Relaxed crystal structures

HfTaVO6 (P42nm), relaxed in PBE:
{"group": "P4_2nm", "cell": {"a": 4.778, "c": 9.301}, "sites": [["Hf", "2a", 0, 0, 0], ["V", "2a", 0, 0, 0.3291], ["Ta", "2a", 0, 0, 0.6619], ["O", "4c", 0.3084, 0.3084, -0.0015], ["O", "4c", 0.3011, 0.3011, 0.3224], ["O", "4c", 0.297, 0.297, 0.6677]]}

HfO2 (P42/mnm), no spin, relaxed in PBE:
{"group": "P4_2/mnm", "cell": {"a": 4.881, "c": 3.238}, "sites": [["Hf", "2a", 0, 0, 0], ["O", "4f", 0.3052, 0.3052, 0]]}

HfTaVO6 (P312), relaxed in PBE:
{"group": "P312", "cell": {"a": 5.098, "c": 4.652}, "sites": [["Hf", "1a", 0, 0, 0], ["V", "1d", "1/3", "2/3", 0.5], ["Ta", "1f", "2/3", "1/3", 0.5], ["O", "6l", 0.3382, 0.0024, 0.2649]]}

Ta3VO6 (R-3), relaxed in PBE:
{"group": "R-3", "cell": {"a": 7.863, "c": 14.573}, "sites": [["V", "6c", 0, 0, 0.2698], ["Ta", "18f", 0.2238, 0.0229, 0.077], ["O", "18f", 0.1807, 0.2119, 0.1722], ["O", "18f", 0.2658, 0.835, 0.0009]]}

HfTa2VO6 (P-1), relaxed in PBE:
{"group": "P-1", "cell": {"a": 6.742, "b": 6.658, "c": 6.686, "alpha": 74.53, "beta": 73.38, "gamma": 74.69}, "sites": [["Hf", "2i", 0.2876, 0.2797, 0.2597], ["V", "2i", 0.2749, 0.8984, 0.0527], ["Ta", "2i", 0.055, 0.2866, 0.8876], ["Ta", "2i", 0.8883, 0.0558, 0.2912], ["O", "2i", 0.3518, 0.1895, 0.9625], ["O", "2i", 0.9627, 0.3601, 0.197], ["O", "2i", 0.1933, 0.9685, 0.3506], ["O", "2i", 0.2485, 0.5984, 0.1644], ["O", "2i", 0.1761, 0.2491, 0.5823], ["O", "2i", 0.596, 0.1724, 0.2427]]}

HfTa2VO6 (P1), no spin, relaxed in PBE:
{"group": "P1", "cell": {"a": 6.698, "b": 6.695, "c": 6.674, "alpha": 74.79, "beta": 74.04, "gamma": 74.27}, "sites": [["Hf", "1a", 0.275, 0.275, 0.272], ["Hf", "1a", 0.7277, 0.7065, 0.7295], ["V", "1a", 0.2806, 0.8886, 0.0512], ["V", "1a", 0.0613, 0.266, 0.8918], ["Ta", "1a", 0.8946, 0.0483, 0.2858], ["Ta", "1a", 0.7131, 0.1011, 0.9432], ["Ta", "1a", 0.9524, 0.7035, 0.105], ["Ta", "1a", 0.1189, 0.9379, 0.7091], ["O", "1a", 0.3511, 0.1774, 0.9661], ["O", "1a", 0.967, 0.3478, 0.1859], ["O", "1a", 0.1971, 0.9587, 0.3505], ["O", "1a", 0.2537, 0.5893, 0.1657], ["O", "1a", 0.1713, 0.2403, 0.5927], ["O", "1a", 0.5898, 0.1692, 0.2493], ["O", "1a", 0.6458, 0.795, 0.0333], ["O", "1a", 0.0408, 0.6352, 0.799], ["O", "1a", 0.8071, 0.0266, 0.639], ["O", "1a", 0.7634, 0.394, 0.8267], ["O", "1a", 0.8278, 0.743, 0.41], ["O", "1a", 0.411, 0.8192, 0.7585]]}
